Relaxed crystal structures

Hf4GaAlC2 (P-6m2), relaxed in r2SCAN:
{"group": "P-6m2", "cell": {"a": 3.272, "c": 14.129}, "sites": [["Hf", "2g", 0, 0, 0.3352], ["Hf", "2h", "1/3", "2/3", 0.1586], ["Ga", "1a", 0, 0, 0], ["Al", "1d", "1/3", "2/3", 0.5], ["C", "2i", "2/3", "1/3", 0.2464]]}

ScHfC2 (R-3m), relaxed in r2SCAN:
{"group": "R-3m", "cell": {"a": 3.292, "c": 16.151}, "sites": [["Sc", "3a", 0, 0, 0], ["Hf", "3b", 0, 0, 0.5], ["C", "6c", 0, 0, 0.2471]]}

MgTaC2 (R-3m), relaxed in r2SCAN:
{"group": "R-3m", "cell": {"a": 3.208, "c": 15.573}, "sites": [["Mg", "3a", 0, 0, 0], ["Ta", "3b", 0, 0, 0.5], ["C", "6c", 0, 0, 0.2415]]}

MgTa2C3 (Immm), relaxed in r2SCAN:
{"group": "Immm", "cell": {"a": 3.167, "b": 9.592, "c": 4.426}, "sites": [["Mg", "2a", 0, 0, 0], ["Ta", "4g", 0, 0.3353, 0], ["C", "2c", 0.5, 0.5, 0], ["C", "4h", 0, 0.3217, 0.5]]}

LuHfC2 (R-3m), relaxed in r2SCAN:
{"group": "R-3m", "cell": {"a": 3.35, "c": 16.541}, "sites": [["Lu", "3a", 0, 0, 0], ["Hf", "3b", 0, 0, 0.5], ["C", "6c", 0, 0, 0.2448]]}

Hf2BC (Cmcm), relaxed in r2SCAN:
{"group": "Cmcm", "cell": {"a": 3.381, "b": 18.801, "c": 3.232}, "sites": [["Hf", "4c", 0, 0.0699, 0.25], ["Hf", "4c", 0, 0.3086, 0.25], ["B", "4c", 0, 0.4735, 0.25], ["C", "4c", 0, 0.1888, 0.25]]}

YThC2 (R-3m), relaxed in r2SCAN:
{"group": "R-3m", "cell": {"a": 3.717, "c": 17.961}, "sites": [["Y", "3a", 0, 0, 0], ["Th", "3b", 0, 0, 0.5], ["C", "6c", 0, 0, 0.249]]}
